Relaxed point defects in AcH2I (P-3m1)

Each is one defect in a periodic cell, named by the atoms that it adds and removes. Nearby atoms may have rearranged, and its site needn't be the most stable one. Unless it was free, the lattice is the bulk crystal's, which may come from another functional.

P in place of one I atom (Ac14H28I13P, charge -2), loosely relaxed in r2SCAN+rVV10:
56
Lattice="2.1359 11.0985 0 -8.5436 7.399 0 -2.1359 3.6995 11.6281" pbc="T T T"
H -0.006 4.939 0.695
H -2.158 8.622 0.713
H 0.014 12.328 0.704
H -4.281 12.352 0.711
H -4.302 4.941 0.766
H -6.412 8.614 0.757
H -6.396 16.05 0.759
H -2.147 3.695 1.523
H -0.017 7.408 1.533
H -6.412 11.106 1.525
H -2.149 11.097 1.512
Ac 0.005 2.467 1.713
Ac -2.142 6.163 1.713
H -4.281 7.396 1.693
Ac -4.286 9.85 1.728
Ac 0.008 9.875 1.725
Ac -6.419 13.573 1.71
Ac -2.143 13.572 1.722
H -4.283 14.802 1.692
H -6.415 18.501 1.684
Ac -6.413 6.173 1.839
I -2.13 8.638 4.031
I -8.555 12.326 4.023
I -4.282 12.321 4.025
I -0.007 12.343 4.034
I -4.233 4.91 4.078
I -6.439 8.691 4.091
I -6.458 15.997 4.079
I -2.136 6.172 7.481
I -4.261 9.884 7.492
I 0.027 9.861 7.494
I -6.379 13.536 7.5
I -2.114 13.59 7.503
I -4.297 17.264 7.498
P -8.53 9.862 8.058
Ac -2.131 8.635 9.775
Ac -6.523 8.707 9.778
Ac -8.541 12.188 9.76
Ac -4.234 12.323 9.799
Ac -6.416 16.007 9.796
Ac -2.142 16.06 9.789
Ac -8.408 19.792 9.767
H -4.252 7.398 9.952
H -2.125 11.092 9.978
H -8.538 14.799 9.961
H -4.256 14.797 9.963
H -2.197 3.734 10.293
H -6.328 11.145 10.308
H -6.391 18.41 10.316
H -2.188 6.211 10.858
H -4.19 9.887 10.863
H -6.326 13.627 10.87
H -2.215 13.592 10.871
H -8.548 17.175 10.86
H -4.236 17.169 10.869
H -8.537 9.862 11.06

P in place of one I atom (Ac14H28I13P), loosely relaxed in r2SCAN+rVV10:
56
Lattice="2.1359 11.0985 0 -8.5436 7.399 0 -2.1359 3.6995 11.6281" pbc="T T T"
H -0.004 4.937 0.7
H -4.361 4.987 0.705
H -6.414 8.538 0.709
H -2.184 8.621 0.719
H 0.023 12.301 0.717
H -4.27 12.371 0.717
H -6.334 16.079 0.708
H -2.165 3.705 1.476
H 0.003 7.416 1.486
H -6.411 11.077 1.487
H -2.146 11.098 1.553
Ac -0.017 2.451 1.748
Ac -2.151 6.174 1.747
H -4.299 7.389 1.738
Ac -6.389 13.576 1.748
H -4.281 14.814 1.734
H -6.399 18.492 1.736
Ac -4.27 9.839 1.769
Ac 0.026 9.88 1.773
Ac -2.163 13.585 1.767
Ac -6.415 6.152 1.881
I -8.543 12.325 4.034
I -4.246 4.926 4.097
I -2.106 8.634 4.056
I -6.438 8.657 4.1
I -4.284 12.296 4.057
I -0.027 12.361 4.071
I -6.436 16.002 4.103
I -2.129 6.142 7.477
I -4.283 9.896 7.491
I 0.039 9.883 7.492
I -6.391 13.578 7.507
I -2.145 13.571 7.509
I -4.255 17.246 7.5
P -8.53 9.863 8.366
Ac -6.298 8.566 9.808
Ac -2.133 8.626 9.765
H -8.536 9.867 9.814
Ac -4.305 12.33 9.822
Ac -0.097 12.277 9.81
Ac -8.54 12.452 9.8
Ac -2.106 16.003 9.817
Ac -6.383 16.073 9.82
H -4.179 7.33 9.929
H -2.227 11.058 9.937
H -8.512 14.906 9.935
H -4.261 14.798 10.028
H -2.095 3.671 10.45
H -6.435 11.091 10.445
H -6.387 18.536 10.45
H -2.102 6.216 10.858
H -4.23 9.816 10.856
H -2.203 13.495 10.874
H -6.423 13.663 10.871
H -4.166 17.231 10.87
H -8.591 17.256 10.855

P in place of one I atom (Ac14H28I13P, charge +2), loosely relaxed in r2SCAN+rVV10:
56
Lattice="2.1359 11.0985 0 -8.5436 7.399 0 -2.1359 3.6995 11.6281" pbc="T T T"
H -4.401 4.94 0.686
H -6.471 8.546 0.744
H -2.145 8.664 0.748
H -6.317 16.08 0.731
H -0.054 4.973 0.752
H -4.26 12.345 0.764
H 0.031 12.304 0.775
H -4.308 7.399 1.393
H -6.428 11.07 1.439
H -2.189 3.721 1.518
H 0 7.423 1.533
H -2.149 11.102 1.628
H -4.292 14.812 1.741
H -6.416 18.499 1.743
Ac -2.136 6.19 1.825
Ac -6.413 13.561 1.841
Ac -0.035 2.47 1.869
Ac -4.273 9.87 1.86
Ac -0.003 9.885 1.877
Ac -2.16 13.556 1.875
Ac -6.441 6.17 1.957
I -4.257 4.958 4.134
I -2.153 8.621 4.13
I -8.559 12.333 4.134
I -4.305 12.318 4.146
I -6.417 8.655 4.175
I -0.021 12.354 4.17
I -6.441 16.01 4.166
I -4.217 17.19 7.546
I -2.144 6.232 7.562
I -4.297 9.917 7.58
I -6.388 13.549 7.611
I -2.056 13.563 7.559
I -8.483 17.297 7.558
H -7.05 10.171 8.009
P -8.449 10.075 8.311
H -8.242 10.036 9.776
Ac -6.225 8.366 9.859
Ac -2.13 8.701 9.86
Ac -4.181 12.415 9.873
Ac -8.639 12.67 9.916
Ac -2.063 15.976 9.89
Ac -6.364 16.068 9.881
Ac -8.587 19.651 9.865
H -2.149 11.118 10.031
H -8.53 15.021 10.011
H -4.132 7.316 10.055
H -4.232 14.819 10.113
H -1.972 3.658 10.288
H -6.347 18.557 10.325
H -2.128 6.244 10.933
H -4.425 9.935 10.88
H -6.411 13.514 10.919
H -2.116 13.508 10.905
H -4.17 17.217 10.911
H -8.555 17.313 10.91

P in place of one I atom (Ac14H28I13P, charge -1, atomic moments summing to 0.3 μB), relaxed in r2SCAN+rVV10:
56
Lattice="2.1359 11.0985 0 -8.5436 7.399 0 -2.1359 3.6995 11.6281" pbc="T T T"
H -0.008 4.937 0.718
H -6.414 8.617 0.748
H -2.169 8.62 0.733
H 0.015 12.318 0.73
H -4.278 12.362 0.733
H -4.298 4.943 0.754
H -6.403 16.043 0.752
H -2.15 3.696 1.53
H -0.014 7.406 1.538
H -6.413 11.101 1.534
H -2.149 11.098 1.543
H -4.286 7.397 1.692
H -4.284 14.804 1.694
H -6.416 18.498 1.687
Ac 0.001 2.46 1.757
Ac -6.415 6.171 1.806
Ac -2.146 6.166 1.755
Ac -4.28 9.851 1.767
Ac 0.008 9.873 1.769
Ac -6.409 13.573 1.757
Ac -2.151 13.572 1.765
I -4.262 4.925 4.082
I -2.129 8.635 4.067
I -6.43 8.657 4.096
I -8.551 12.325 4.06
I -4.284 12.311 4.067
I -0.018 12.348 4.075
I -6.432 16.015 4.088
I -2.138 6.159 7.505
I -4.273 9.891 7.513
I 0.038 9.868 7.513
I -6.387 13.563 7.521
I -2.126 13.578 7.523
I -4.273 17.255 7.52
P -8.527 9.858 8.204
H -8.533 9.863 9.72
Ac -6.382 8.62 9.828
Ac -2.129 8.633 9.797
Ac -8.539 12.348 9.812
Ac -4.275 12.329 9.83
Ac -6.396 16.041 9.83
Ac -2.125 16.022 9.826
Ac -8.552 19.72 9.82
H -4.216 7.365 9.971
H -2.172 11.077 9.98
H -4.258 14.797 10.01
H -8.521 14.851 9.976
H -2.142 3.704 10.327
H -6.38 11.114 10.329
H -6.388 18.477 10.344
H -2.134 6.213 10.875
H -4.212 9.845 10.878
H -2.199 13.538 10.89
H -6.379 13.639 10.889
H -8.57 17.227 10.877
H -4.199 17.21 10.887

P in place of one I atom (Ac14H28I13P, charge +1, atomic moments summing to 0.3 μB), loosely relaxed in r2SCAN+rVV10:
56
Lattice="2.1359 11.0985 0 -8.5436 7.399 0 -2.1359 3.6995 11.6281" pbc="T T T"
H -4.283 4.912 0.765
H -0.028 4.968 0.771
H -6.44 8.645 0.785
H -2.11 8.672 0.772
H -4.261 12.333 0.775
H 0.021 12.334 0.785
H -6.345 16.077 0.75
H -4.266 7.415 1.528
H -2.139 3.716 1.624
H 0.014 7.423 1.585
H -6.41 11.113 1.589
H -2.128 11.112 1.633
H -4.262 14.812 1.68
H -6.399 18.514 1.685
Ac -2.125 6.186 1.847
Ac 0.001 2.482 1.868
Ac -6.395 6.183 1.863
Ac -4.257 9.877 1.851
Ac 0.018 9.886 1.862
Ac -6.39 13.587 1.85
Ac -2.123 13.576 1.875
I -4.261 4.969 4.139
I -2.13 8.644 4.139
I -6.399 16.037 4.143
I -6.393 8.643 4.163
I -8.532 12.338 4.153
I -4.267 12.338 4.151
I 0.019 12.346 4.171
I -2.159 6.227 7.581
I -4.299 9.921 7.62
I 0.04 9.87 7.577
I -6.374 13.539 7.618
I -2.076 13.594 7.581
I -4.27 17.253 7.57
H -7.219 9.88 7.728
P -8.6 10.037 8.051
H -8.346 10.002 9.515
Ac -6.33 8.477 9.899
Ac -2.126 8.679 9.881
Ac -4.166 12.418 9.899
Ac -8.612 12.527 9.889
Ac -6.382 16.048 9.891
Ac -2.106 16.034 9.897
Ac -8.536 19.693 9.86
H -4.196 7.387 10.142
H -2.124 11.116 10.076
H -4.246 14.83 10.13
H -8.525 14.923 10.093
H -2.048 3.679 10.22
H -6.377 18.52 10.257
H -2.109 6.208 10.925
H -4.424 9.98 10.906
H -6.388 13.436 10.918
H -2.127 13.552 10.911
H -8.54 17.294 10.926
H -4.215 17.264 10.924
